Relaxed point defects in Sc6GeTe5 (C2/m)

Each is one defect in a periodic cell, named by the atoms that it adds and removes. Nearby atoms may have rearranged, and its site needn't be the most stable one. Unless it was free, the lattice is the bulk crystal's, which may come from another functional.

One Sc vacancy (Ge4Sc23Te20), relaxed in r2SCAN:
47
Lattice="5.9622 6.197 -6.7336 -5.9622 6.197 6.7336 2.3992 -24.7879 13.4673" pbc="T T T"
Te 4.769 4.029 -3.373
Sc 2.524 4.331 -1.56
Sc 6.085 -1.924 -1.545
Te 3.572 -2.055 -0.004
Ge 0.002 0 0.018
Te 3.572 2.055 -0.004
Te 0.01 4.145 -0.007
Te 0.01 8.249 -0.007
Sc 4.664 -4.319 1.535
Sc 1.073 -1.883 1.582
Sc 1.073 1.883 1.582
Sc 1.344 6.197 1.653
Te 2.475 0 3.318
Te 5.974 -10.226 3.374
Te 2.399 -4.034 3.369
Te -1.194 2.168 3.36
Te -1.196 6.197 3.389
Sc 3.342 -6.197 5.148
Sc 3.682 -10.527 5.201
Sc 0.123 -4.273 5.189
Sc -3.438 1.866 5.174
Sc -3.812 6.197 5.156
Te 1.184 -10.371 6.71
Ge 1.186 -6.197 6.729
Te 1.184 -2.023 6.71
Ge 4.796 -12.394 6.754
Ge -2.42 0 6.765
Sc 2.609 -12.394 8.288
Sc 2.272 -8.105 8.257
Sc -0.969 -6.197 8.321
Sc -1.298 -1.878 8.268
Sc 6.22 -18.591 8.359
Te 3.579 -18.591 10.095
Te 3.582 -14.549 10.102
Te 0 -12.394 10.1
Te 0.011 -8.365 10.107
Te -3.563 -2.163 10.103
Sc 0.973 -18.591 11.888
Sc 1.316 -14.26 11.925
Sc 1.316 -10.528 11.925
Sc -2.28 -8.064 11.934
Te -1.18 -14.435 13.466
Te -1.18 -10.353 13.466
Sc -0.082 -20.494 15.037
Sc -0.082 -16.688 15.037
Sc -3.69 -10.486 14.991
Te -2.38 -16.436 16.836

One Te vacancy (Ge4Sc24Te19), relaxed in r2SCAN:
47
Lattice="5.9622 6.197 -6.7336 -5.9622 6.197 6.7336 2.3992 -24.7879 13.4673" pbc="T T T"
Te 4.772 3.989 -3.367
Sc 2.508 4.348 -1.566
Sc 6.074 -1.884 -1.519
Te 3.57 -2.051 -0.02
Ge -0.018 0.012 0.025
Te 3.523 2.052 0.026
Te 0.011 4.146 0.02
Te 0.058 8.249 -0.026
Sc 4.661 -4.313 1.524
Sc 1.073 -1.849 1.566
Sc 1.013 1.882 1.615
Sc 1.449 6.198 1.576
Te 5.971 -10.226 3.367
Te 2.386 -4.037 3.374
Te 2.399 0.018 3.385
Te -1.191 6.142 3.367
Sc -0.251 0.035 5.043
Sc -3.395 1.882 5.119
Sc 3.72 -10.501 5.217
Sc 3.356 -6.203 5.158
Sc 0.077 -4.323 5.193
Sc -3.83 6.198 5.158
Ge 4.793 -12.397 6.738
Te 1.194 -10.358 6.706
Ge 1.187 -6.2 6.73
Te 1.162 -2.02 6.703
Ge -2.363 0.012 6.708
Sc 5.869 -14.278 8.253
Sc 2.624 -12.4 8.309
Sc 2.277 -8.083 8.27
Sc -0.973 -6.199 8.312
Sc -1.331 -1.869 8.287
Sc 6.231 -18.556 8.424
Te 3.581 -18.573 10.082
Te 3.631 -14.571 10.087
Te 0.009 -12.387 10.1
Te 0.009 -8.359 10.1
Te -3.614 -2.177 10.114
Sc 0.991 -18.593 11.889
Sc 1.349 -14.263 11.914
Sc 1.319 -10.51 11.943
Sc -2.259 -8.083 11.931
Te -1.144 -14.414 13.498
Te -1.176 -10.358 13.495
Sc -0.059 -16.717 15.008
Sc -3.702 -10.501 14.984
Te -2.368 -16.431 16.827
